Relaxed structures: Fm-3m ZrO2(111) on Fd-3m C(110)

4 cells of ZrO2(111) on 5 of C(110), with [10-1] along [001]; the film is strained by +1.1% and −0.9% in the plane and +0.1% along its normal. The learned potential PET-MAD placed the film on the substrate, for up to three pairs of terminations. DFT then relaxed up to 6 Å on each side of the interface, with the rest of the substrate held and the rest of the film rigid, and the same atoms of each slab alone.

The interface (110 C, 10 H, 56 O and 28 Zr atoms), relaxed in r2SCAN+rVV10:
204
Lattice="0 3.5588 0 -12.5823 0 0 0 0 48" pbc="T T F"
H -10.067 1.197 6.927
H -7.551 1.197 6.927
H -5.034 1.197 6.927
H -2.518 1.197 6.927
H -0.001 1.197 6.927
H -11.325 3.25 6.927
H -8.808 3.25 6.927
H -6.292 3.25 6.927
H -3.775 3.25 6.927
H -1.259 3.25 6.927
C -10.066 1.797 7.838
C -7.55 1.797 7.838
C -5.033 1.797 7.838
C -2.517 1.797 7.838
C 0 1.797 7.838
C -11.324 2.65 7.838
C -8.808 2.65 7.838
C -6.291 2.65 7.838
C -3.775 2.65 7.838
C -1.258 2.65 7.838
C -11.325 0.003 9.067
C -8.808 0.003 9.067
C -6.292 0.003 9.067
C -3.775 0.003 9.067
C -1.259 0.003 9.067
C -10.066 0.886 9.067
C -7.55 0.886 9.067
C -5.033 0.886 9.067
C -2.517 0.886 9.067
C 0 0.886 9.067
C -10.066 1.778 10.323
C -7.549 1.778 10.323
C -5.033 1.778 10.323
C -2.516 1.778 10.323
C 0 1.778 10.323
C -11.325 2.669 10.323
C -8.808 2.669 10.323
C -6.292 2.669 10.323
C -3.775 2.669 10.323
C -1.259 2.669 10.323
C -11.324 0 11.577
C -8.808 0 11.577
C -6.291 0 11.577
C -3.775 0 11.577
C -1.258 0 11.577
C -10.066 0.89 11.577
C -7.549 0.89 11.577
C -5.033 0.89 11.577
C -2.517 0.89 11.577
C 0 0.89 11.577
C -10.066 1.779 12.835
C -7.549 1.779 12.835
C -5.033 1.779 12.835
C -2.517 1.779 12.835
C 0 1.779 12.835
C -11.324 2.669 12.835
C -8.808 2.669 12.835
C -6.291 2.669 12.835
C -3.775 2.669 12.835
C -1.258 2.669 12.835
C -11.324 0 14.094
C -8.808 0 14.094
C -6.291 0 14.094
C -3.775 0 14.094
C -1.258 0 14.094
C -10.066 0.89 14.094
C -7.549 0.89 14.094
C -5.033 0.89 14.094
C -2.517 0.89 14.094
C 0 0.89 14.094
C -10.066 1.779 15.352
C -7.549 1.779 15.352
C -5.033 1.779 15.352
C -2.517 1.779 15.352
C 0 1.779 15.352
C -11.324 2.669 15.352
C -8.808 2.669 15.352
C -6.291 2.669 15.352
C -3.775 2.669 15.352
C -1.258 2.669 15.352
C -11.324 0 16.61
C -8.808 0 16.61
C -6.291 0 16.61
C -3.775 0 16.61
C -1.258 0 16.61
C -10.066 0.89 16.61
C -7.549 0.89 16.61
C -5.033 0.89 16.61
C -2.517 0.89 16.61
C 0 0.89 16.61
C -6.29 2.65 17.841
C -10.063 1.779 17.89
C -7.555 1.781 17.868
C -5.027 1.777 17.87
C -2.518 1.779 17.866
C -0.002 1.782 17.866
C -11.323 2.661 17.862
C -8.812 2.674 17.878
C -3.773 2.669 17.875
C -1.262 2.673 17.858
C -6.284 0.034 19.121
C -1.272 0.005 19.114
C -7.548 0.88 19.113
C -5.024 0.869 19.129
C -2.516 0.89 19.135
C -0.022 0.882 19.119
C -11.332 0.028 19.16
C -8.795 0.004 19.181
C -3.761 0.012 19.151
C -10.067 0.866 19.177
C -6.25 2.565 20.13
C -11.299 2.54 20.2
C -1.299 2.677 20.328
C -7.505 1.823 20.374
C -5.052 1.834 20.361
C -2.489 1.77 20.373
C -0.037 1.829 20.352
C -10.066 1.861 20.392
C -8.796 2.643 20.397
C -3.767 2.621 20.369
O -0.079 1.116 21.583
O -7.278 1.156 21.592
O -3.841 3.262 21.687
Zr -1.734 3.483 22.398
O -10.257 3.248 22.628
Zr -4.853 1.335 22.713
Zr -8.202 3.207 22.749
Zr -11.115 1.475 22.924
O -5.967 3.132 23.249
O -2.811 1.492 23.355
O -8.899 1.422 23.557
O -0.008 3.122 23.554
O -4.934 1.385 24.869
O -11.165 1.404 24.969
O -8.036 3.193 25.038
O -1.924 3.221 25.158
Zr -2.849 1.437 25.701
Zr -12.355 3.191 25.694
Zr -5.981 3.178 25.744
Zr -9.094 1.408 25.753
O -0.702 1.421 26.417
O -6.979 1.406 26.461
O -10.187 3.189 26.454
O -4.005 3.183 26.487
O -9.116 1.411 27.911
O -2.825 1.411 27.911
O -12.262 3.19 27.911
O -5.971 3.19 27.911
Zr -7.023 1.411 28.645
Zr -0.732 1.411 28.645
Zr -10.169 3.19 28.645
Zr -3.878 3.19 28.645
O -11.223 1.411 29.38
O -4.931 1.411 29.38
O -8.077 3.19 29.38
O -1.786 3.19 29.38
O -7.019 1.411 30.847
O -0.728 1.411 30.847
O -10.165 3.19 30.847
O -3.874 3.19 30.847
Zr -11.217 1.411 31.581
Zr -4.926 1.411 31.581
Zr -8.072 3.19 31.581
Zr -1.781 3.19 31.581
O -9.125 1.411 32.316
O -2.834 1.411 32.316
O -12.271 3.19 32.316
O -5.98 3.19 32.316
O -11.213 1.411 33.783
O -4.922 1.411 33.783
O -8.068 3.19 33.783
O -1.776 3.19 33.783
Zr -9.12 1.411 34.517
Zr -2.829 1.411 34.517
Zr -12.266 3.19 34.517
Zr -5.975 3.19 34.517
O -7.028 1.411 35.252
O -0.737 1.411 35.252
O -10.174 3.19 35.252
O -3.883 3.19 35.252
O -9.099 1.409 36.72
O -2.808 1.409 36.72
O -12.245 3.189 36.72
O -5.954 3.189 36.72
Zr -6.994 1.407 37.449
Zr -0.703 1.407 37.449
Zr -10.14 3.186 37.449
Zr -3.849 3.186 37.449
O -11.198 1.409 38.193
O -4.907 1.409 38.193
O -8.053 3.188 38.193
O -1.762 3.188 38.193
O -6.965 1.411 39.602
O -0.674 1.411 39.602
O -10.111 3.19 39.602
O -3.82 3.19 39.602
Zr -11.224 1.409 40.34
Zr -4.933 1.409 40.34
Zr -8.078 3.189 40.34
Zr -1.787 3.189 40.34
O -9.038 1.411 41.139
O -2.747 1.411 41.139
O -12.183 3.191 41.139
O -5.892 3.191 41.139

The strained slab of Fm-3m ZrO2(111) alone (56 O and 28 Zr atoms), relaxed in r2SCAN+rVV10:
84
Lattice="0 3.5588 0 -12.5823 0 0 0 0 33.6" pbc="T T F"
O -6.947 1.397 7.224
O -0.655 1.398 7.224
O -10.293 3.177 7.316
O -4.002 3.176 7.316
Zr -11.249 1.399 8.018
Zr -4.958 1.396 8.018
Zr -8.026 3.177 8.103
Zr -1.735 3.177 8.103
O -9.034 1.397 8.74
O -2.743 1.397 8.74
O -12.369 3.177 8.864
O -6.078 3.177 8.863
O -11.137 1.397 10.157
O -4.846 1.397 10.157
O -8.133 3.177 10.262
O -1.842 3.177 10.262
Zr -9.127 1.398 10.937
Zr -2.836 1.398 10.937
Zr -12.237 3.177 10.974
Zr -5.946 3.177 10.974
O -6.97 1.398 11.66
O -0.679 1.398 11.66
O -10.208 3.177 11.717
O -3.917 3.177 11.717
O -9.09 1.398 13.163
O -2.798 1.398 13.163
O -12.235 3.177 13.163
O -5.944 3.177 13.163
Zr -6.997 1.398 13.898
Zr -0.706 1.398 13.898
Zr -10.142 3.177 13.898
Zr -3.851 3.177 13.898
O -11.196 1.398 14.632
O -4.905 1.398 14.632
O -8.05 3.177 14.632
O -1.759 3.177 14.632
O -6.992 1.398 16.099
O -0.701 1.398 16.099
O -10.138 3.177 16.099
O -3.847 3.177 16.099
Zr -11.191 1.398 16.834
Zr -4.9 1.398 16.834
Zr -8.045 3.177 16.834
Zr -1.754 3.177 16.834
O -9.099 1.398 17.568
O -2.808 1.398 17.568
O -12.244 3.177 17.568
O -5.953 3.177 17.568
O -11.187 1.398 19.035
O -4.896 1.398 19.035
O -8.041 3.177 19.035
O -1.75 3.177 19.035
Zr -9.094 1.398 19.77
Zr -2.803 1.398 19.77
Zr -12.239 3.177 19.77
Zr -5.948 3.177 19.77
O -7.002 1.398 20.504
O -0.711 1.398 20.504
O -10.147 3.177 20.504
O -3.856 3.177 20.504
O -9.073 1.396 21.972
O -2.782 1.396 21.972
O -12.218 3.176 21.972
O -5.927 3.176 21.972
Zr -6.968 1.394 22.701
Zr -0.677 1.394 22.701
Zr -10.113 3.173 22.701
Zr -3.822 3.173 22.701
O -11.172 1.396 23.445
O -4.881 1.396 23.445
O -8.026 3.175 23.445
O -1.735 3.175 23.445
O -6.939 1.398 24.855
O -0.647 1.398 24.855
O -10.084 3.177 24.855
O -3.793 3.177 24.855
Zr -11.197 1.396 25.593
Zr -4.906 1.396 25.593
Zr -8.052 3.176 25.593
Zr -1.76 3.176 25.593
O -9.011 1.399 26.392
O -2.72 1.399 26.392
O -12.157 3.178 26.392
O -5.866 3.178 26.392
